Relaxed surfaces of NiPt3Si4 (Pm)

Miller indices refer to the conventional cell with roughly a = 5.5 Å, b = 3.5 Å, c = 5.9 Å, beta = 90.2°. A slab's termination, or an adsorbate's site, needn't be the most stable one. Unless it was free, the lattice is the bulk crystal's, which may come from another functional.

A (011) slab (4 Ni, 12 Pt and 16 Si atoms), relaxed in PBEsol with the first 12 atoms held:
32
Lattice="5.4442 0 0 -0.0224 6.8549 0 0 0 25.4016" pbc="T T F"
Pt 2.686 0.002 11.012
Ni 5.389 3.452 11.025
Pt 5.421 0.642 11.398
Pt 2.658 3.993 11.351
Si 3.716 2.021 12.229
Si 4.489 5.337 12.162
Si 1.677 0.255 13.231
Si 0.868 3.586 13.173
Pt 2.663 5.029 14.043
Ni 5.389 1.624 14.057
Pt 2.658 2.165 14.383
Pt 5.398 5.669 14.429
Si 0.878 0.177 7.241
Si 1.688 3.68 7.28
Pt 2.682 1.62 8.146
Ni 5.403 5.064 8.207
Pt 2.613 5.661 8.293
Pt 0 2.313 8.364
Si 4.473 0.17 9.051
Si 3.693 3.698 9.118
Si 1.628 2.069 10.229
Si 0.923 5.395 10.18
Si 3.752 0.218 15.237
Si 4.436 3.541 15.185
Si 0.894 1.915 16.303
Si 1.671 5.425 16.329
Ni 5.323 6.81 17.006
Pt 2.708 3.361 17.095
Pt 2.683 0.542 17.296
Pt 5.394 4.054 17.289
Si 4.508 1.906 18.128
Si 3.639 5.395 18.18

A (11-1) slab (4 Ni, 12 Pt and 16 Si atoms), relaxed in PBEsol with the first 14 atoms held:
32
Lattice="6.4938 0 0 -1.9483 6.5722 0 0 0 24.5083" pbc="T T F"
Si 0.221 5.974 10.543
Pt 0.318 0.913 10.798
Si 4.346 1.67 10.985
Si 1.853 2.764 10.983
Pt -0.643 3.616 11.101
Si 4.04 5.253 11.323
Pt 1.65 4.954 12.097
Ni 2.608 1.019 12.411
Si 0.24 0.736 13.194
Pt 4.882 2.247 13.449
Si 2.417 3.004 13.636
Si -0.076 4.098 13.634
Pt 3.922 4.95 13.752
Si 4.059 0.015 13.973
Ni 4.22 5.299 7.775
Si 2.018 4.783 7.904
Si 6.137 0.863 8.132
Si 3.775 1.48 8.285
Pt 0.166 6.346 8.269
Pt 1.26 2.531 8.461
Si -0.564 4.039 8.623
Pt 3.577 3.571 9.523
Ni 2.596 6.261 9.793
Pt -0.244 6.266 14.694
Ni 0.676 2.358 14.966
Si 4.809 1.929 15.914
Pt 2.919 3.4 16.072
Si 0.505 4.29 16.271
Pt 2.118 6.127 16.279
Si 4.6 5.031 16.46
Si 2.317 1.191 16.707
Pt 0.046 0.718 16.92

A (001) slab (6 Ni, 18 Pt and 24 Si atoms), relaxed in PBEsol with the first 22 atoms held:
48
Lattice="5.4442 0 0 0 7.0795 0 0 0 30.8528" pbc="T T F"
Pt 2.681 0 11.41
Pt 2.681 3.54 11.41
Si 0.89 1.77 12.002
Si 0.89 5.31 12.002
Si 4.512 0 12.98
Si 4.512 3.54 12.98
Pt 2.686 1.77 13.688
Pt 2.686 5.31 13.688
Pt 5.421 1.77 14.435
Pt 5.421 5.31 14.435
Si 1.677 0 15.051
Si 1.677 3.54 15.051
Si 3.716 1.77 16.045
Si 3.716 5.31 16.045
Ni 5.389 0 16.65
Ni 5.389 3.54 16.65
Pt 2.658 0 17.281
Pt 2.658 3.54 17.281
Si 0.868 1.77 17.873
Si 0.868 5.31 17.873
Si 4.489 0 18.85
Si 4.489 3.54 18.85
Si 3.832 3.541 7.207
Si 4.621 0 7.253
Pt 2.807 1.478 8.054
Pt 2.806 5.603 8.054
Pt 0.029 2.077 8.383
Pt 0.029 5.006 8.387
Si 1.252 0.002 9.075
Si 1.836 3.54 9.097
Si 3.891 1.764 10.213
Si 3.887 5.315 10.213
Ni 5.41 3.54 10.831
Ni 5.376 7.078 10.888
Pt 2.645 1.77 19.514
Pt 2.693 5.312 19.586
Pt 5.436 5.308 20.239
Pt 5.371 1.769 20.271
Si 1.7 0.04 20.894
Si 1.701 3.501 20.892
Si 3.726 5.311 22.017
Si 4.448 1.77 22.484
Ni 0.064 3.855 22.505
Ni 0.063 6.764 22.504
Pt 2.692 0.254 23.032
Pt 2.694 3.29 23.029
Si 1.466 5.311 23.661
Si 0.968 1.773 23.826

A (210) slab (5 Ni, 15 Pt and 20 Si atoms), relaxed in PBEsol with the first 16 atoms held:
40
Lattice="5.8703 0 0 0.0208 8.9307 0 0 0 24.646" pbc="T T F"
Pt 1.08 3.082 10.696
Pt 1.838 7.538 10.709
Si 2.447 5.097 10.979
Si 0.366 0.568 11.063
Si 5.272 6.986 11.426
Si 3.434 2.449 11.52
Ni 4.032 0.024 11.769
Pt 4.673 4.493 11.764
Pt 1.817 1.413 12.866
Pt 1.08 5.888 12.854
Si 2.447 7.903 13.137
Si 0.366 3.374 13.22
Si 5.251 0.862 13.583
Si 3.434 5.255 13.678
Ni 4.032 2.83 13.927
Pt 4.673 7.299 13.922
Si 5.049 1.253 7.237
Si 3.857 5.549 7.382
Pt 4.723 7.776 7.594
Ni 4.051 3.308 7.697
Pt 0.983 0.316 8.574
Pt 1.971 4.737 8.61
Si 2.327 2.272 8.676
Si 0.573 6.693 8.717
Si 5.433 4.262 9.145
Si 3.283 8.654 9.15
Pt 4.615 1.661 9.706
Ni 4.094 6.165 9.723
Pt 1.748 4.208 14.93
Pt 1.131 8.695 14.93
Si 2.518 1.731 15.397
Si 0.251 6.097 15.506
Pt 4.76 1.171 16.031
Si 5.121 3.653 15.96
Ni 3.906 5.595 15.961
Si 3.52 8.077 15.953
Pt 1.802 6.919 17.016
Pt 1.082 2.528 17.052
Si 0.687 0.151 17.406
Si 2.3 4.604 17.375
